Relaxed crystal structures

ZnAlAsS (Pmn21), relaxed in r2SCANh:
{"group": "Pmn2_1", "cell": {"a": 3.93, "b": 7.79, "c": 5.524}, "sites": [["Zn", "2a", 0, 0.1276, 0], ["Al", "2a", 0, 0.6295, 0.9745], ["As", "2a", 0, 0.3705, 0.7289], ["S", "2a", 0, 0.8794, 0.7489]]}

Zn2SnS4 (I-42m), relaxed in r2SCANh:
{"group": "I-42m", "cell": {"a": 5.429, "c": 10.694}, "sites": [["Zn", "4d", 0, 0.5, 0.25], ["Sn", "2a", 0, 0, 0], ["S", "8i", 0.2395, 0.2395, 0.3755]]}

CuZn3InS5 (P1), relaxed in r2SCANh:
{"group": "P1", "cell": {"a": 6.32, "b": 6.659, "c": 10.18, "alpha": 109.09, "beta": 90.02, "gamma": 89.98}, "sites": [["Cu", "1a", 0, 0, 0], ["Cu", "1a", 0.4992, 0.8714, 0.3974], ["Zn", "1a", 0.0031, 0.2028, 0.4017], ["Zn", "1a", 0.497, 0.2649, 0.2066], ["Zn", "1a", 0.4961, 0.4627, 0.5895], ["Zn", "1a", 0.4985, 0.6691, 0.0015], ["Zn", "1a", 0.9903, 0.4018, 0.7945], ["Zn", "1a", 0.997, 0.7989, 0.5979], ["In", "1a", 0.499, 0.0617, 0.7996], ["In", "1a", 0.9978, 0.5979, 0.1996], ["S", "1a", 0.3643, 0.9985, 0.0092], ["S", "1a", 0.3659, 0.4129, 0.7971], ["S", "1a", 0.3674, 0.7911, 0.5884], ["S", "1a", 0.3691, 0.1967, 0.3999], ["S", "1a", 0.3892, 0.5992, 0.1998], ["S", "1a", 0.8641, 0.8788, 0.4069], ["S", "1a", 0.8674, 0.2493, 0.1992], ["S", "1a", 0.8677, 0.6697, 0.9901], ["S", "1a", 0.8673, 0.4695, 0.5977], ["S", "1a", 0.8898, 0.0674, 0.8006]]}

CuZn3InS5 (C2221), relaxed in r2SCANh:
{"group": "C222_1", "cell": {"a": 5.443, "b": 27.332, "c": 5.434}, "sites": [["Cu", "4b", 0, 0.1494, 0.25], ["Zn", "4b", 0, 0.5488, 0.25], ["Zn", "4b", 0, 0.75, 0.25], ["Zn", "4b", 0, 0.9512, 0.25], ["In", "4b", 0, 0.3506, 0.25], ["S", "4a", 0.7498, 0, 0], ["S", "8c", 0.2378, 0.0977, 0.0123], ["S", "8c", 0.2376, 0.2012, 0.4875]]}

ZnGaAsS (R3m), relaxed in r2SCANh:
{"group": "R3m", "cell": {"a": 3.918, "c": 19.138}, "sites": [["Zn", "3a", 0, 0, 0], ["Ga", "3a", 0, 0, 0.4973], ["As", "3a", 0, 0, 0.8731], ["S", "3a", 0, 0, 0.3749]]}

ZnAlAsS (Pmn21), relaxed in r2SCANh:
{"group": "Pmn2_1", "cell": {"a": 3.925, "b": 23.412, "c": 5.531}, "sites": [["Zn", "2a", 0, 0.0395, 0.0157], ["Zn", "2a", 0, 0.2019, 0], ["Zn", "2a", 0, 0.8798, 0.0174], ["S", "2a", 0, 0.119, 0.7576], ["S", "2a", 0, 0.8002, 0.7517], ["S", "2a", 0, 0.9595, 0.758], ["Al", "2a", 0, 0.3703, 0.9683], ["Al", "2a", 0, 0.5442, 0.9699], ["Al", "2a", 0, 0.7168, 0.9783], ["As", "2a", 0, 0.2828, 0.7314], ["As", "2a", 0, 0.4573, 0.7257], ["As", "2a", 0, 0.6313, 0.7255]]}
